Relaxed structures: Pm-3m NbIr3(111) on P-3m1 HfTe2(0001)

4 cells of NbIr3(111) on 7 of HfTe2(0001), with [1-10] along [5-4-10]; the film is strained by −4.6% and −4.6% in the plane and +2.0% along its normal. The learned potential PET-MAD placed the film on the substrate, for up to three pairs of terminations. DFT then relaxed up to 6 Å on each side of the interface, with the rest of the substrate held and the rest of the film rigid, and the same atoms of each slab alone.

The interface (14 Hf, 72 Ir, 24 Nb and 28 Te atoms), relaxed in r2SCAN+rVV10:
138
Lattice="-1.982 10.2989 0 -7.9281 -6.8659 0 0 0 38.4" pbc="T T F"
Te -7.931 -2.292 7.044
Te -3.967 -2.292 7.044
Te -5.949 1.141 7.044
Te -1.985 1.141 7.044
Te -7.931 4.574 7.044
Te -3.967 4.574 7.044
Te -1.985 8.007 7.044
Hf -5.95 -3.442 8.799
Hf -7.932 -0.009 8.799
Hf -3.968 -0.009 8.799
Hf -5.95 3.424 8.799
Hf -1.986 3.424 8.799
Hf -3.968 6.857 8.799
Hf -1.986 10.29 8.799
Te -7.932 -4.578 10.546
Te -5.95 -1.145 10.546
Te -1.986 -1.145 10.546
Te -7.932 2.288 10.546
Te -3.968 2.288 10.546
Te -5.95 5.721 10.546
Te -1.986 5.721 10.546
Te -7.959 -2.29 13.832
Te -4.018 -2.298 13.784
Te -1.985 1.135 13.784
Te -6.003 1.211 13.821
Te -2.028 8.059 13.829
Te -7.964 4.61 13.892
Te -4.068 4.599 13.861
Hf -4.01 0.009 15.434
Hf -7.97 0.008 15.495
Hf -2.054 3.403 15.479
Hf -4.016 6.926 15.519
Hf -5.947 -3.369 15.592
Hf -0.045 0.037 15.581
Hf -6.019 3.443 15.635
Te -2.028 5.702 17.165
Te -7.959 -4.511 17.314
Te -5.967 -1.019 17.318
Te -3.98 2.223 17.293
Te -2.073 -1.123 17.366
Te -8.036 2.276 17.438
Te -5.975 5.762 17.442
Ir -7.262 -4.466 19.885
Nb -5.296 -2.746 19.944
Ir -5.796 -0.185 19.912
Ir -3.771 1.558 19.892
Ir -8.759 3.244 19.941
Ir -6.759 4.944 19.928
Ir -7.774 -1.91 20.027
Ir -3.291 -1.058 19.951
Ir -8.272 0.665 19.974
Nb -1.316 0.668 19.959
Nb -6.246 2.39 19.95
Ir -1.805 3.272 20.024
Ir -4.276 4.121 20.026
Nb -2.309 5.832 19.951
Ir -4.781 6.668 19.957
Ir -2.804 8.384 19.974
Nb -4.29 0.101 22.105
Nb -9.252 1.812 22.132
Nb -5.283 5.251 22.134
Ir -7.761 -5.916 22.193
Ir -5.788 -4.186 22.189
Nb -8.258 -3.331 22.16
Ir -3.807 -2.47 22.213
Ir -6.266 -1.619 22.235
Ir -1.815 -0.752 22.241
Ir -8.752 -0.747 22.234
Ir -6.754 0.961 22.198
Ir -2.313 1.803 22.215
Ir -7.257 3.534 22.198
Ir -3.308 6.969 22.244
Ir -4.792 2.671 22.257
Ir -2.808 4.384 22.261
Ir -6.77 -3.046 24.501
Ir -4.787 -1.327 24.491
Ir -2.808 0.389 24.497
Ir -5.284 1.242 24.501
Ir -7.763 2.103 24.496
Ir -0.821 2.104 24.503
Ir -5.78 3.822 24.499
Nb -8.255 4.68 24.539
Ir -1.314 4.677 24.5
Ir -3.8 5.534 24.501
Ir -6.273 6.394 24.498
Ir -1.815 7.257 24.503
Ir -2.309 9.825 24.495
Nb -7.266 -0.467 24.552
Nb -3.3 2.962 24.556
Nb -4.295 8.113 24.552
Ir -7.266 -4.478 26.802
Nb -5.284 -2.762 26.803
Ir -7.762 -1.904 26.803
Ir -3.302 -1.045 26.802
Ir -5.78 -0.187 26.803
Ir -8.257 0.671 26.802
Nb -1.32 0.671 26.803
Ir -3.798 1.529 26.803
Nb -6.275 2.387 26.803
Ir -8.753 3.245 26.803
Ir -1.816 3.245 26.803
Ir -4.293 4.104 26.802
Ir -6.771 4.962 26.803
Nb -2.311 5.82 26.803
Ir -4.789 6.678 26.803
Ir -2.807 8.395 26.803
Ir -7.761 -5.91 29.078
Ir -5.781 -4.194 29.079
Nb -8.259 -3.335 29.128
Ir -3.797 -2.477 29.078
Ir -6.276 -1.619 29.078
Ir -8.752 -0.76 29.078
Ir -1.817 -0.761 29.079
Nb -4.295 0.098 29.128
Ir -6.772 0.956 29.079
Nb -9.25 1.815 29.128
Ir -2.312 1.814 29.078
Ir -4.788 2.673 29.078
Ir -7.267 3.531 29.078
Ir -2.808 4.389 29.079
Nb -5.286 5.248 29.128
Ir -3.303 6.964 29.078
Ir -6.789 -3.056 31.316
Ir -4.781 -1.319 31.319
Ir -2.825 0.377 31.316
Ir -5.274 1.226 31.318
Ir -7.78 2.094 31.316
Ir -0.817 2.114 31.319
Ir -5.772 3.83 31.319
Ir -1.31 4.659 31.318
Ir -3.816 5.527 31.316
Ir -6.265 6.375 31.318
Ir -1.808 7.263 31.319
Ir -2.301 9.808 31.318
Nb -7.264 -0.476 31.364
Nb -3.3 2.957 31.364
Nb -8.255 4.673 31.364
Nb -4.291 8.106 31.364

The strained slab of Pm-3m NbIr3(111) alone (72 Ir and 24 Nb atoms), relaxed in r2SCAN+rVV10:
96
Lattice="-1.982 10.2989 0 -7.9281 -6.8659 0 0 0 25.6" pbc="T T F"
Ir -7.292 -4.448 7.069
Nb -5.297 -2.736 7.103
Ir -7.782 -1.9 7.079
Ir -3.328 -1.015 7.069
Ir -5.78 -0.166 7.07
Ir -8.283 0.701 7.069
Nb -1.333 0.697 7.103
Ir -3.818 1.533 7.079
Nb -6.288 2.414 7.103
Ir -8.774 3.25 7.079
Ir -1.816 3.267 7.07
Ir -4.319 4.134 7.069
Ir -6.771 4.983 7.07
Nb -2.324 5.847 7.103
Ir -4.81 6.683 7.079
Ir -2.807 8.416 7.07
Nb -8.276 -3.324 9.213
Nb -4.312 0.109 9.213
Nb -9.267 1.826 9.213
Nb -5.303 5.259 9.213
Ir -7.778 -5.896 9.373
Ir -5.799 -4.183 9.377
Ir -3.814 -2.463 9.372
Ir -6.294 -1.604 9.372
Ir -1.835 -0.75 9.377
Ir -8.769 -0.746 9.373
Ir -6.79 0.966 9.377
Ir -2.33 1.829 9.372
Ir -4.805 2.687 9.372
Ir -7.285 3.546 9.372
Ir -2.826 4.4 9.377
Ir -3.321 6.979 9.372
Ir -6.791 -3.032 11.626
Ir -4.804 -1.312 11.626
Ir -2.827 0.401 11.626
Ir -5.298 1.257 11.626
Ir -7.782 2.117 11.626
Ir -0.84 2.121 11.626
Ir -5.795 3.838 11.626
Ir -1.334 4.69 11.626
Ir -3.818 5.55 11.626
Ir -6.289 6.406 11.626
Ir -1.831 7.27 11.626
Ir -2.325 9.839 11.626
Nb -7.283 -0.456 11.667
Nb -3.319 2.977 11.667
Nb -8.274 4.694 11.667
Nb -4.31 8.127 11.667
Ir -7.284 -4.464 13.931
Nb -5.301 -2.749 13.931
Ir -7.78 -1.891 13.931
Ir -3.32 -1.031 13.931
Ir -5.798 -0.174 13.932
Ir -8.275 0.685 13.931
Nb -1.337 0.684 13.931
Ir -3.816 1.542 13.931
Nb -6.292 2.401 13.931
Ir -8.771 3.259 13.931
Ir -1.834 3.259 13.932
Ir -4.311 4.118 13.931
Ir -6.789 4.975 13.932
Nb -2.328 5.834 13.931
Ir -4.807 6.692 13.931
Ir -2.825 8.409 13.932
Ir -7.779 -5.896 16.206
Ir -5.798 -4.18 16.208
Ir -3.814 -2.463 16.206
Ir -6.294 -1.605 16.207
Ir -8.77 -0.747 16.206
Ir -1.834 -0.747 16.208
Ir -6.789 0.969 16.208
Ir -2.33 1.828 16.207
Ir -4.805 2.687 16.206
Ir -7.285 3.544 16.207
Ir -2.825 4.402 16.208
Ir -3.321 6.977 16.207
Nb -8.277 -3.321 16.257
Nb -4.312 0.112 16.257
Nb -9.268 1.828 16.257
Nb -5.303 5.262 16.257
Ir -6.807 -3.042 18.445
Ir -4.799 -1.306 18.448
Ir -2.843 0.391 18.445
Ir -5.292 1.239 18.446
Ir -7.798 2.107 18.445
Ir -0.835 2.127 18.448
Ir -5.79 3.844 18.448
Ir -1.328 4.672 18.446
Ir -3.834 5.54 18.445
Ir -6.283 6.389 18.446
Ir -1.826 7.277 18.448
Ir -2.319 9.822 18.446
Nb -7.282 -0.462 18.492
Nb -3.318 2.971 18.492
Nb -8.273 4.687 18.492
Nb -4.309 8.12 18.492
